Relaxed structures from a DFT study of H at the coincidence interface of Mo(001) with TiN(001)

They can include metastable forms and reference structures, such as a clean host or a free molecule. Learned potentials proposed many of the starting structures, and made any amorphous part.

A slab (HMo74N36Ti36), relaxed in r2SCAN with the first 26 atoms held:
147
Lattice="6.3013 6.3013 0 -6.3013 6.3013 0 0 0 35.49" pbc="T T F"
Ti 0.128 2.231 12.841
N -2.032 6.373 12.768
Ti 2.118 4.221 12.874
Ti 0.077 6.375 12.884
Ti -2.03 8.482 12.884
Ti 2.101 8.51 12.869
Ti 0.106 10.506 12.869
Ti -2.035 4.213 12.968
N -4.114 4.291 12.956
N 0.045 4.298 12.969
N 4.235 4.281 12.975
N 2.178 6.338 12.975
Ti -4.191 6.37 12.968
Ti 4.269 6.372 12.971
N 0.043 8.448 12.971
N -4.107 8.45 12.969
N 0.029 0.049 13.082
N -2.054 2.132 13.082
Mo -3.588 4.816 15.112
Mo -0.289 4.812 15.117
Mo 2.977 5.08 15.126
Mo -3.592 8.115 15.117
Mo -0.277 8.128 15.126
Mo -0.518 1.585 15.201
Mo 3.044 7.966 15.172
Mo -0.438 11.449 15.172
N 0.052 2.156 6.526
N -2.043 4.259 6.495
N 2.16 4.264 6.509
N -4.146 6.362 6.495
N 0.057 6.362 6.499
N 4.257 6.361 6.512
N -2.044 8.463 6.499
N 2.162 8.458 6.517
N 0.053 10.567 6.517
Ti 0.056 0.06 6.685
Ti -2.045 2.161 6.684
Ti 2.158 2.158 6.675
Ti -4.143 4.263 6.677
Ti 0.055 4.262 6.675
Ti 4.256 4.261 6.679
Ti -2.044 6.361 6.652
Ti 2.158 6.361 6.679
Ti 0.055 8.46 6.673
N -2.045 6.361 8.646
N 0.056 0.06 8.691
N -2.043 2.16 8.691
Ti 0.06 2.164 8.717
N 2.158 2.157 8.674
N -4.142 4.264 8.68
Ti -2.045 4.257 8.668
N 0.053 4.262 8.674
Ti 2.15 4.254 8.69
N 4.258 4.261 8.679
Ti -4.149 6.361 8.668
Ti 0.061 6.362 8.676
N 2.157 6.363 8.679
Ti 4.259 6.363 8.692
Ti -2.043 8.465 8.676
N 0.055 8.46 8.669
Ti 2.152 8.468 8.702
Ti 0.062 10.557 8.701
Ti 0.039 0.058 10.831
Ti -2.046 2.143 10.833
N 0.057 2.161 10.809
N -2.043 4.249 10.832
Ti -4.12 4.285 10.791
Ti 0.038 4.279 10.782
N 2.155 4.259 10.808
Ti 4.254 4.294 10.809
Ti -2.057 6.348 10.799
N -4.156 6.362 10.831
N 0.064 6.363 10.81
Ti 2.19 6.358 10.807
Ti -4.126 8.443 10.782
N -2.042 8.47 10.811
Ti 0.046 8.452 10.769
N 2.159 8.463 10.813
N 0.058 10.563 10.813
N 4.263 6.367 10.853
Mo 1.242 3.348 16.614
Mo -1.913 6.491 16.564
Mo 1.224 6.499 16.614
Mo -1.906 9.628 16.611
Mo 1.232 9.637 16.626
Mo -1.909 3.366 16.652
Mo -5.04 6.496 16.652
Mo 4.383 6.487 16.807
Mo -3.481 4.924 18.234
Mo -0.338 4.93 18.229
Mo 2.801 4.907 18.233
Mo -3.475 8.068 18.231
Mo -0.343 8.061 18.227
Mo 2.795 8.078 18.247
Mo -0.327 11.201 18.25
Mo -0.325 1.779 18.258
Mo 1.239 3.343 19.792
Mo -1.912 3.351 19.804
Mo -5.055 6.492 19.8
Mo -1.913 6.495 19.767
Mo 1.231 6.491 19.798
Mo -1.916 9.637 19.788
Mo 1.237 9.644 19.806
Mo 4.389 6.492 19.855
Mo -0.337 1.768 21.395
Mo -3.486 4.918 21.381
Mo -0.337 4.92 21.38
Mo 2.811 4.917 21.388
Mo -3.486 8.068 21.384
Mo -0.341 8.068 21.375
Mo 2.813 8.069 21.385
Mo -0.337 11.218 21.391
Mo 1.24 3.347 22.942
Mo -5.066 6.492 22.944
Mo -1.912 6.493 22.948
Mo -1.913 3.341 22.961
Mo 1.238 6.497 22.979
Mo 4.385 6.493 22.983
Mo -1.912 9.645 22.955
Mo 1.239 9.641 22.981
Mo -0.355 1.768 24.528
Mo -3.482 4.903 24.526
Mo -0.346 4.932 24.525
Mo 2.81 4.931 24.536
Mo -3.464 8.069 24.529
Mo -0.33 8.068 24.508
Mo 2.801 8.071 24.516
Mo -0.338 11.204 24.526
Mo -1.935 3.339 26.147
Mo 1.224 3.347 26.062
Mo -5.054 6.48 26.062
Mo -1.893 6.503 26.133
Mo 4.378 6.502 26.145
Mo -1.894 9.633 26.137
Mo 1.232 6.51 26.169
Mo 1.229 9.635 26.177
Mo -0.484 8.083 27.527
Mo 2.923 8.053 27.536
Mo -0.225 1.773 27.641
Mo -0.268 4.829 27.585
Mo 2.746 4.829 27.64
Mo -3.542 5.001 27.593
Mo -3.56 8.075 27.65
Mo -0.242 11.293 27.589
H 3.812 6.379 28.142
Mo 1.25 3.363 28.995
Mo -5.041 6.477 28.983

A slab (HMo74N36Ti36), relaxed in r2SCAN with the first 26 atoms held:
147
Lattice="6.3013 6.3013 0 -6.3013 6.3013 0 0 0 35.49" pbc="T T F"
Ti 0.128 2.231 12.841
N -2.032 6.373 12.768
Ti 2.118 4.221 12.874
Ti 0.077 6.375 12.884
Ti -2.03 8.482 12.884
Ti 2.101 8.51 12.869
Ti 0.106 10.506 12.869
Ti -2.035 4.213 12.968
N -4.114 4.291 12.956
N 0.045 4.298 12.969
N 4.235 4.281 12.975
N 2.178 6.338 12.975
Ti -4.191 6.37 12.968
Ti 4.269 6.372 12.971
N 0.043 8.448 12.971
N -4.107 8.45 12.969
N 0.029 0.049 13.082
N -2.054 2.132 13.082
Mo -3.588 4.816 15.112
Mo -0.289 4.812 15.117
Mo 2.977 5.08 15.126
Mo -3.592 8.115 15.117
Mo -0.277 8.128 15.126
Mo -0.518 1.585 15.201
Mo 3.044 7.966 15.172
Mo -0.438 11.449 15.172
N 0.052 2.156 6.526
N -2.043 4.259 6.495
N 2.16 4.264 6.509
N -4.146 6.362 6.495
N 0.057 6.362 6.499
N 4.257 6.361 6.512
N -2.044 8.463 6.498
N 2.162 8.458 6.517
N 0.053 10.567 6.517
Ti 0.056 0.059 6.684
Ti -2.045 2.161 6.684
Ti 2.158 2.158 6.675
Ti -4.143 4.263 6.677
Ti 0.055 4.262 6.675
Ti 4.256 4.261 6.679
Ti -2.045 6.361 6.652
Ti 2.158 6.36 6.679
Ti 0.055 8.46 6.673
N -2.045 6.361 8.646
N 0.056 0.06 8.691
N -2.043 2.16 8.691
Ti 0.06 2.164 8.717
N 2.158 2.157 8.674
N -4.142 4.264 8.68
Ti -2.045 4.257 8.668
N 0.053 4.262 8.674
Ti 2.15 4.254 8.69
N 4.259 4.261 8.678
Ti -4.149 6.361 8.668
Ti 0.061 6.362 8.676
N 2.157 6.363 8.679
Ti 4.259 6.363 8.692
Ti -2.043 8.465 8.676
N 0.055 8.46 8.669
Ti 2.151 8.468 8.702
Ti 0.063 10.557 8.701
Ti 0.039 0.058 10.831
Ti -2.046 2.143 10.833
N 0.057 2.161 10.809
N -2.043 4.249 10.832
Ti -4.121 4.285 10.791
Ti 0.037 4.279 10.782
N 2.155 4.259 10.808
Ti 4.254 4.294 10.809
Ti -2.057 6.348 10.799
N -4.156 6.362 10.831
N 0.064 6.363 10.81
Ti 2.19 6.358 10.807
Ti -4.126 8.443 10.782
N -2.042 8.47 10.81
Ti 0.046 8.452 10.769
N 2.158 8.463 10.813
N 0.058 10.563 10.813
N 4.263 6.367 10.853
Mo 1.242 3.347 16.614
Mo -1.913 6.491 16.564
Mo 1.223 6.498 16.613
Mo -1.907 9.628 16.611
Mo 1.232 9.637 16.625
Mo -1.909 3.366 16.652
Mo -5.04 6.496 16.652
Mo 4.383 6.487 16.806
Mo -3.481 4.925 18.234
Mo -0.338 4.931 18.229
Mo 2.8 4.907 18.233
Mo -3.476 8.067 18.231
Mo -0.344 8.062 18.227
Mo 2.794 8.078 18.246
Mo -0.326 1.779 18.258
Mo -0.327 11.202 18.25
Mo 1.238 3.344 19.791
Mo -1.913 3.352 19.804
Mo -5.056 6.493 19.802
Mo -1.913 6.495 19.769
Mo 1.23 6.492 19.796
Mo -1.917 9.637 19.789
Mo 1.236 9.644 19.805
Mo 4.389 6.492 19.852
Mo -0.336 1.768 21.392
Mo -3.488 4.919 21.383
Mo -0.339 4.92 21.38
Mo 2.811 4.916 21.385
Mo -3.488 8.068 21.385
Mo -0.342 8.068 21.374
Mo 2.813 8.07 21.383
Mo -0.336 11.218 21.392
Mo 1.238 3.343 22.938
Mo -1.915 3.342 22.96
Mo -5.065 6.492 22.951
Mo -1.917 6.495 22.953
Mo 1.238 6.496 22.974
Mo 4.388 6.493 22.973
Mo -1.913 9.644 22.955
Mo 1.237 9.642 22.976
Mo -0.358 1.77 24.525
Mo -3.485 4.901 24.531
Mo -0.339 4.935 24.524
Mo 2.811 4.929 24.525
Mo -3.464 8.068 24.536
Mo -0.325 8.07 24.505
Mo 2.8 8.07 24.51
Mo -0.341 11.202 24.531
Mo -1.941 3.338 26.141
Mo 1.231 3.366 26.054
Mo -5.056 6.482 26.08
Mo -1.883 6.501 26.13
Mo 4.362 6.503 26.136
Mo -1.898 9.622 26.14
Mo 1.241 6.512 26.173
Mo 1.233 9.616 26.171
Mo -0.443 8.07 27.517
Mo 2.931 8.063 27.522
Mo -0.272 4.82 27.579
Mo 2.749 4.817 27.59
Mo -3.546 5.024 27.601
Mo -0.307 11.331 27.602
Mo -0.259 1.761 27.657
Mo -3.571 8.066 27.688
H -3.229 6.527 28.927
Mo 1.238 3.347 28.99
Mo -5.167 6.49 29.027

A slab (HMo73N36Ti36), relaxed in r2SCAN with the first 26 atoms held:
146
Lattice="6.3013 6.3013 0 -6.3013 6.3013 0 0 0 35.49" pbc="T T F"
Ti 0.128 2.231 12.841
N -2.032 6.373 12.768
Ti 2.118 4.221 12.874
Ti 0.077 6.375 12.884
Ti -2.03 8.482 12.884
Ti 2.101 8.51 12.869
Ti 0.106 10.506 12.869
Ti -2.035 4.213 12.968
N -4.114 4.291 12.956
N 0.045 4.298 12.969
N 4.235 4.281 12.975
N 2.178 6.338 12.975
Ti -4.191 6.37 12.968
Ti 4.269 6.372 12.971
N 0.043 8.448 12.971
N -4.107 8.45 12.969
N 0.029 0.049 13.082
N -2.054 2.132 13.082
Mo -3.588 4.816 15.112
Mo -0.289 4.812 15.117
Mo 2.977 5.08 15.126
Mo -3.592 8.115 15.117
Mo -0.277 8.128 15.126
Mo -0.518 1.585 15.201
Mo 3.044 7.966 15.172
Mo -0.438 11.449 15.172
N 0.052 2.156 6.526
N -2.043 4.259 6.495
N 2.16 4.264 6.509
N -4.146 6.362 6.495
N 0.057 6.362 6.499
N 4.257 6.361 6.512
N -2.044 8.463 6.499
N 2.162 8.458 6.517
N 0.053 10.567 6.518
Ti 0.056 0.059 6.685
Ti -2.045 2.161 6.684
Ti 2.158 2.158 6.675
Ti -4.143 4.263 6.677
Ti 0.055 4.262 6.675
Ti 4.256 4.261 6.679
Ti -2.044 6.361 6.653
Ti 2.158 6.36 6.679
Ti 0.056 8.46 6.673
N -2.045 6.361 8.646
N 0.056 0.06 8.691
N -2.043 2.16 8.691
Ti 0.06 2.164 8.717
N 2.158 2.157 8.674
N -4.142 4.264 8.68
Ti -2.045 4.257 8.668
N 0.053 4.262 8.674
Ti 2.15 4.254 8.69
N 4.259 4.261 8.679
Ti -4.149 6.361 8.669
Ti 0.061 6.362 8.677
N 2.157 6.363 8.679
Ti 4.259 6.363 8.692
Ti -2.043 8.465 8.676
N 0.055 8.46 8.669
Ti 2.152 8.468 8.702
Ti 0.062 10.557 8.701
Ti 0.039 0.058 10.831
Ti -2.046 2.143 10.833
N 0.057 2.162 10.809
N -2.043 4.249 10.832
Ti -4.121 4.285 10.791
Ti 0.038 4.279 10.782
N 2.155 4.259 10.808
Ti 4.254 4.294 10.808
Ti -2.057 6.348 10.798
N -4.156 6.362 10.831
N 0.064 6.363 10.81
Ti 2.19 6.358 10.807
Ti -4.126 8.443 10.782
N -2.042 8.47 10.811
Ti 0.046 8.452 10.77
N 2.158 8.463 10.813
N 0.058 10.563 10.813
N 4.263 6.367 10.853
Mo 1.243 3.347 16.614
Mo -1.913 6.491 16.563
Mo 1.224 6.5 16.613
Mo -1.906 9.629 16.613
Mo 1.232 9.639 16.625
Mo -1.909 3.366 16.655
Mo -5.039 6.498 16.654
Mo 4.384 6.488 16.807
Mo -3.479 4.926 18.233
Mo -0.338 4.932 18.229
Mo 2.803 4.908 18.234
Mo -3.475 8.071 18.23
Mo -0.343 8.062 18.229
Mo 2.796 8.08 18.247
Mo -0.326 11.203 18.248
Mo -0.324 1.781 18.256
Mo 1.24 3.346 19.792
Mo -1.911 3.354 19.81
Mo -5.053 6.495 19.806
Mo -1.911 6.496 19.768
Mo 1.232 6.493 19.795
Mo -1.914 9.639 19.795
Mo 1.238 9.644 19.806
Mo 4.39 6.494 19.854
Mo -0.336 1.773 21.387
Mo -3.487 4.921 21.377
Mo -0.337 4.924 21.38
Mo 2.813 4.92 21.384
Mo -3.484 8.072 21.378
Mo -0.339 8.068 21.378
Mo 2.815 8.071 21.385
Mo -0.334 11.22 21.384
Mo 1.239 3.35 22.939
Mo -1.911 6.496 22.944
Mo -1.914 3.345 22.972
Mo -5.064 6.492 22.962
Mo 1.24 6.504 22.97
Mo 4.388 6.496 22.974
Mo -1.909 9.648 22.966
Mo 1.24 9.647 22.976
Mo -0.347 1.769 24.521
Mo -3.488 4.91 24.52
Mo -0.349 4.938 24.529
Mo 2.827 4.935 24.527
Mo -3.475 8.07 24.521
Mo -0.334 8.068 24.525
Mo 2.809 8.07 24.521
Mo -0.334 11.21 24.52
Mo 1.238 3.356 26.055
Mo -5.062 6.492 26.112
Mo -1.917 6.495 26.124
Mo 4.394 6.496 26.14
Mo -1.904 9.638 26.149
Mo -1.92 3.339 26.154
Mo 1.24 6.517 26.163
Mo 1.242 9.636 26.151
Mo 2.984 7.987 27.539
Mo -0.289 1.867 27.591
Mo -0.254 4.885 27.592
Mo 2.728 4.867 27.591
Mo -3.628 4.978 27.57
Mo -0.539 7.971 27.552
Mo -3.516 8.155 27.593
Mo -0.188 11.238 27.564
H 1.24 11.279 28.821
Mo 1.241 3.356 28.958

A slab (HMo74N36Ti36), relaxed in r2SCAN with the first 26 atoms held:
147
Lattice="6.3013 6.3013 0 -6.3013 6.3013 0 0 0 35.49" pbc="T T F"
Ti 0.128 2.231 12.841
N -2.032 6.373 12.768
Ti 2.118 4.221 12.874
Ti 0.077 6.375 12.884
Ti -2.03 8.482 12.884
Ti 2.101 8.51 12.869
Ti 0.106 10.506 12.869
Ti -2.035 4.213 12.968
N -4.114 4.291 12.956
N 0.045 4.298 12.969
N 4.235 4.281 12.975
N 2.178 6.338 12.975
Ti -4.191 6.37 12.968
Ti 4.269 6.372 12.971
N 0.043 8.448 12.971
N -4.107 8.45 12.969
N 0.029 0.049 13.082
N -2.054 2.132 13.082
Mo -3.588 4.816 15.112
Mo -0.289 4.812 15.117
Mo 2.977 5.08 15.126
Mo -3.592 8.115 15.117
Mo -0.277 8.128 15.126
Mo -0.518 1.585 15.201
Mo 3.044 7.966 15.172
Mo -0.438 11.449 15.172
H -2.047 6.359 4.659
Ti -2.045 6.36 6.416
N 0.051 2.155 6.531
N -2.044 4.247 6.521
N 2.16 4.264 6.514
N -4.159 6.362 6.521
N 0.068 6.361 6.524
N 4.257 6.361 6.513
N -2.044 8.474 6.523
N 2.162 8.457 6.522
N 0.052 10.567 6.523
Ti 0.05 0.058 6.686
Ti -2.046 2.154 6.686
Ti -4.141 4.265 6.667
Ti 0.051 4.265 6.664
Ti 4.256 4.265 6.68
Ti 2.162 6.36 6.68
Ti -4.141 8.456 6.664
Ti 0.052 8.457 6.662
N -2.044 2.169 8.687
Ti 0.057 2.162 8.714
N 2.156 2.158 8.666
N -4.143 4.263 8.673
Ti -2.046 4.289 8.661
N 0.054 4.261 8.666
Ti 2.153 4.256 8.688
N -6.237 6.361 8.688
Ti -4.115 6.36 8.661
N -2.045 6.36 8.658
Ti 0.025 6.362 8.668
N 2.148 6.362 8.676
Ti 4.259 6.363 8.693
Ti -2.043 8.431 8.667
N 0.056 8.461 8.662
Ti 2.153 8.466 8.7
N -2.043 10.553 8.675
Ti 0.06 10.557 8.699
Ti 0.035 0.058 10.828
Ti -2.046 2.139 10.829
N 0.057 2.161 10.808
N -2.044 4.249 10.832
Ti -4.119 4.286 10.787
Ti 0.036 4.28 10.777
N 2.155 4.258 10.806
Ti 4.253 4.299 10.805
Ti -2.06 6.346 10.816
N -4.156 6.361 10.831
N 0.063 6.363 10.81
Ti 2.195 6.357 10.804
Ti -4.125 8.442 10.777
N -2.043 8.469 10.811
Ti 0.044 8.45 10.766
N 2.157 8.463 10.812
N 0.058 10.563 10.812
N 4.263 6.367 10.853
Mo 1.243 3.348 16.614
Mo -1.912 6.491 16.565
Mo 1.225 6.499 16.614
Mo -1.906 9.628 16.61
Mo 1.232 9.637 16.625
Mo -1.909 3.366 16.652
Mo -5.039 6.496 16.652
Mo 4.384 6.487 16.807
Mo -3.479 4.925 18.234
Mo -0.336 4.931 18.229
Mo 2.802 4.907 18.233
Mo -3.474 8.069 18.231
Mo -0.342 8.062 18.228
Mo 2.796 8.079 18.247
Mo -0.326 11.202 18.25
Mo -0.324 1.779 18.258
Mo 1.241 3.345 19.793
Mo -1.91 3.353 19.804
Mo -5.053 6.493 19.8
Mo -1.911 6.496 19.769
Mo 1.233 6.492 19.797
Mo -1.913 9.637 19.788
Mo 1.239 9.645 19.806
Mo 4.392 6.493 19.855
Mo -0.334 1.77 21.393
Mo -3.484 4.919 21.382
Mo -0.335 4.921 21.38
Mo 2.814 4.917 21.384
Mo -3.484 8.069 21.383
Mo -0.339 8.069 21.375
Mo 2.816 8.07 21.384
Mo -0.334 11.218 21.39
Mo 1.241 3.346 22.943
Mo -5.062 6.493 22.945
Mo -1.909 6.494 22.95
Mo -1.911 3.343 22.96
Mo 1.242 6.498 22.977
Mo 4.391 6.494 22.976
Mo -1.91 9.646 22.954
Mo 1.24 9.642 22.979
Mo -0.355 1.77 24.528
Mo -3.481 4.904 24.528
Mo -0.339 4.937 24.527
Mo 2.817 4.933 24.525
Mo -3.461 8.068 24.528
Mo -0.326 8.069 24.51
Mo 2.805 8.07 24.512
Mo -0.337 11.205 24.527
Mo -1.931 3.335 26.143
Mo 1.242 3.355 26.065
Mo -5.06 6.483 26.065
Mo -1.89 6.504 26.139
Mo 4.369 6.504 26.144
Mo -1.887 9.635 26.137
Mo 1.24 6.512 26.176
Mo 1.241 9.628 26.178
Mo -0.465 8.069 27.526
Mo 2.933 8.071 27.524
Mo -0.244 1.773 27.649
Mo -0.267 4.83 27.593
Mo 2.746 4.817 27.595
Mo -3.552 5.014 27.595
Mo -3.57 8.069 27.648
Mo -0.265 11.318 27.596
Mo 1.239 3.361 28.992
Mo -5.059 6.481 28.99

A slab (HMo73N36Ti36), relaxed in r2SCAN with the first 26 atoms held:
146
Lattice="6.3013 6.3013 0 -6.3013 6.3013 0 0 0 35.49" pbc="T T F"
Ti 0.128 2.231 12.841
N -2.032 6.373 12.768
Ti 2.118 4.221 12.874
Ti 0.077 6.375 12.884
Ti -2.03 8.482 12.884
Ti 2.101 8.51 12.869
Ti 0.106 10.506 12.869
Ti -2.035 4.213 12.968
N -4.114 4.291 12.956
N 0.045 4.298 12.969
N 4.235 4.281 12.975
N 2.178 6.338 12.975
Ti -4.191 6.37 12.968
Ti 4.269 6.372 12.971
N 0.043 8.448 12.971
N -4.107 8.45 12.969
N 0.029 0.049 13.082
N -2.054 2.132 13.082
Mo -3.588 4.816 15.112
Mo -0.289 4.812 15.117
Mo 2.977 5.08 15.126
Mo -3.592 8.115 15.117
Mo -0.277 8.128 15.126
Mo -0.518 1.585 15.201
Mo 3.044 7.966 15.172
Mo -0.438 11.449 15.172
N 0.052 2.156 6.527
N -2.043 4.259 6.495
N 2.16 4.264 6.509
N -4.146 6.362 6.495
N 0.057 6.362 6.499
N 4.258 6.362 6.512
N -2.044 8.463 6.498
N 2.162 8.458 6.517
N 0.053 10.567 6.517
Ti 0.056 0.059 6.684
Ti -2.044 2.161 6.684
Ti 2.157 2.159 6.675
Ti -4.143 4.263 6.677
Ti 0.055 4.263 6.675
Ti 4.256 4.261 6.679
Ti -2.045 6.361 6.652
Ti 2.158 6.36 6.679
Ti 0.056 8.46 6.673
N -2.045 6.361 8.646
N 0.056 0.06 8.691
N -2.043 2.16 8.691
Ti 0.06 2.164 8.718
N 2.158 2.157 8.674
N -4.142 4.264 8.68
Ti -2.045 4.257 8.668
N 0.053 4.263 8.674
Ti 2.15 4.254 8.69
N 4.259 4.261 8.679
Ti -4.149 6.361 8.668
Ti 0.061 6.362 8.676
N 2.157 6.363 8.679
Ti 4.259 6.363 8.692
Ti -2.043 8.465 8.676
N 0.055 8.46 8.669
Ti 2.152 8.468 8.702
Ti 0.062 10.557 8.701
Ti 0.04 0.058 10.831
Ti -2.046 2.144 10.833
N 0.057 2.162 10.809
N -2.044 4.249 10.832
Ti -4.121 4.285 10.79
Ti 0.038 4.279 10.782
N 2.156 4.259 10.808
Ti 4.254 4.294 10.809
Ti -2.057 6.348 10.799
N -4.156 6.362 10.831
N 0.064 6.363 10.81
Ti 2.19 6.358 10.807
Ti -4.126 8.443 10.781
N -2.042 8.47 10.811
Ti 0.047 8.452 10.768
N 2.159 8.463 10.813
N 0.058 10.563 10.813
N 4.263 6.367 10.853
Mo 1.242 3.347 16.613
Mo -1.913 6.492 16.561
Mo 1.224 6.499 16.61
Mo -1.906 9.628 16.606
Mo 1.231 9.637 16.619
Mo -1.91 3.367 16.651
Mo -5.04 6.497 16.651
Mo 4.383 6.487 16.805
Mo -3.48 4.927 18.239
Mo -0.336 4.931 18.227
Mo 2.802 4.907 18.238
Mo -3.475 8.07 18.23
Mo -0.343 8.062 18.235
Mo 2.796 8.079 18.245
Mo -0.326 11.203 18.248
Mo -0.325 1.78 18.258
Mo 1.239 3.345 19.792
Mo -1.911 3.353 19.802
Mo -5.055 6.495 19.799
Mo -1.911 6.498 19.762
Mo 1.232 6.492 19.793
Mo -1.914 9.639 19.783
Mo 1.238 9.647 19.8
Mo 4.39 6.495 19.854
Mo -0.339 1.772 21.387
Mo -3.488 4.921 21.395
Mo -0.337 4.924 21.374
Mo 2.811 4.917 21.402
Mo -3.486 8.071 21.378
Mo -0.339 8.071 21.395
Mo 2.813 8.07 21.377
Mo -0.338 11.219 21.386
Mo 1.239 3.347 22.947
Mo -5.066 6.493 22.946
Mo -1.908 6.502 22.931
Mo -1.908 9.643 22.944
Mo -1.919 3.347 22.954
Mo 1.236 6.501 22.966
Mo 4.383 6.493 22.972
Mo 1.232 9.639 22.965
Mo -0.365 1.775 24.513
Mo -3.488 4.91 24.545
Mo -0.344 4.948 24.517
Mo -3.456 8.069 24.517
Mo 2.792 8.072 24.492
Mo -0.346 11.199 24.526
Mo 2.815 4.93 24.552
Mo -0.328 8.07 24.583
Mo -1.939 3.339 26.137
Mo 1.217 3.349 26.067
Mo -5.066 6.511 26.056
Mo -1.908 6.487 26.093
Mo 1.258 6.487 26.143
Mo 4.364 6.519 26.136
Mo -1.89 9.643 26.095
Mo 1.253 9.652 26.132
Mo 2.853 8.084 27.492
Mo -0.271 1.773 27.626
Mo -0.329 4.834 27.571
Mo 2.75 4.761 27.627
Mo -3.545 5.033 27.585
Mo -3.608 8.056 27.627
Mo -0.307 11.331 27.603
H -1.806 10.12 28.025
Mo 1.205 3.36 28.98
Mo -5.077 6.486 28.975

A slab (Mo73N36Ti36), relaxed in r2SCAN with the first 26 atoms held:
145
Lattice="6.3013 6.3013 0 -6.3013 6.3013 0 0 0 35.49" pbc="T T F"
Ti 0.127 2.231 12.841
N -2.032 6.373 12.768
Ti 2.117 4.221 12.874
Ti 0.077 6.375 12.884
Ti -2.03 8.482 12.884
Ti 2.101 8.51 12.869
Ti 0.105 10.506 12.869
Ti -2.035 4.214 12.968
N -4.114 4.291 12.956
N 0.045 4.298 12.969
N 4.235 4.281 12.975
N 2.177 6.338 12.975
Ti -4.191 6.37 12.968
Ti 4.269 6.373 12.971
N 0.043 8.448 12.971
N -4.107 8.45 12.969
N 0.029 0.05 13.082
N -2.054 2.132 13.082
Mo -3.588 4.817 15.112
Mo -0.289 4.813 15.117
Mo 2.977 5.08 15.126
Mo -3.592 8.116 15.117
Mo -0.277 8.128 15.126
Mo -0.519 1.585 15.201
Mo 3.044 7.967 15.172
Mo -0.438 11.449 15.172
N 0.052 2.156 6.526
N -2.043 4.259 6.495
N 2.161 4.264 6.509
N -4.146 6.362 6.495
N 0.057 6.361 6.498
N 4.258 6.361 6.512
N -2.044 8.462 6.498
N 2.162 8.458 6.517
N 0.053 10.567 6.517
Ti 0.056 0.059 6.684
Ti -2.044 2.161 6.684
Ti 2.158 2.158 6.675
Ti -4.143 4.262 6.677
Ti 0.055 4.262 6.675
Ti 4.256 4.261 6.678
Ti -2.044 6.361 6.652
Ti 2.158 6.36 6.679
Ti 0.056 8.46 6.673
N -2.044 6.36 8.646
N 0.056 0.06 8.691
N -2.043 2.16 8.69
Ti 0.06 2.164 8.718
N -4.142 4.263 8.68
Ti -2.045 4.257 8.668
N 0.053 4.262 8.674
Ti 2.151 4.254 8.69
N 4.259 4.261 8.678
Ti -4.149 6.36 8.668
Ti 0.061 6.362 8.676
N 2.158 6.362 8.679
Ti 4.259 6.363 8.691
N -4.143 8.458 8.674
Ti -2.043 8.465 8.676
N 0.055 8.46 8.669
Ti 2.152 8.468 8.702
Ti 0.063 10.557 8.701
Ti 0.04 0.058 10.831
Ti -2.046 2.143 10.833
N 0.057 2.161 10.809
N -2.043 4.249 10.831
Ti -4.121 4.284 10.79
Ti 0.038 4.279 10.781
N 2.156 4.259 10.808
Ti 4.254 4.294 10.809
Ti -2.057 6.348 10.798
N -4.156 6.362 10.831
N 0.064 6.363 10.81
Ti 2.19 6.358 10.807
Ti -4.126 8.443 10.781
N -2.042 8.47 10.81
Ti 0.047 8.452 10.768
N 2.159 8.463 10.813
N 0.058 10.563 10.813
N 4.263 6.367 10.853
Mo 1.242 3.347 16.613
Mo -1.912 6.491 16.561
Mo 1.224 6.499 16.609
Mo -1.906 9.627 16.606
Mo 1.232 9.636 16.619
Mo -1.91 3.366 16.651
Mo -5.039 6.496 16.65
Mo 4.384 6.487 16.805
Mo -3.48 4.926 18.24
Mo -0.336 4.929 18.227
Mo 2.802 4.906 18.237
Mo -3.475 8.068 18.23
Mo -0.343 8.061 18.235
Mo 2.797 8.078 18.245
Mo -0.326 11.202 18.248
Mo -0.325 1.779 18.257
Mo 1.239 3.343 19.792
Mo -1.911 3.351 19.802
Mo -5.056 6.493 19.799
Mo -1.911 6.496 19.763
Mo 1.232 6.49 19.792
Mo -1.915 9.636 19.783
Mo 1.238 9.645 19.8
Mo 4.39 6.493 19.853
Mo -0.338 1.77 21.387
Mo -3.486 4.919 21.396
Mo -0.338 4.921 21.374
Mo 2.812 4.915 21.398
Mo -3.486 8.068 21.379
Mo -0.338 8.068 21.394
Mo 2.814 8.069 21.378
Mo -0.337 11.217 21.384
Mo 1.238 3.346 22.945
Mo -5.064 6.491 22.946
Mo -1.908 6.498 22.932
Mo -1.908 9.639 22.938
Mo -1.919 3.344 22.955
Mo 1.235 6.5 22.963
Mo 4.383 6.49 22.97
Mo 1.233 9.637 22.965
Mo -0.364 1.769 24.515
Mo -3.487 4.905 24.547
Mo -0.346 4.944 24.517
Mo 2.812 4.931 24.544
Mo -3.453 8.068 24.523
Mo 2.795 8.07 24.495
Mo -0.345 11.195 24.517
Mo -0.325 8.067 24.585
Mo -1.936 3.333 26.14
Mo 1.224 3.344 26.064
Mo -5.078 6.491 26.063
Mo -1.905 6.489 26.092
Mo 1.255 6.486 26.133
Mo 4.365 6.505 26.142
Mo -1.905 9.648 26.092
Mo 1.255 9.65 26.132
Mo 2.856 8.071 27.493
Mo -0.253 1.772 27.626
Mo -0.327 4.823 27.569
Mo 2.766 4.794 27.596
Mo -3.53 5.036 27.599
Mo -3.584 8.067 27.643
Mo -0.323 11.322 27.569
Mo 1.244 3.355 28.972
Mo -5.051 6.485 28.97
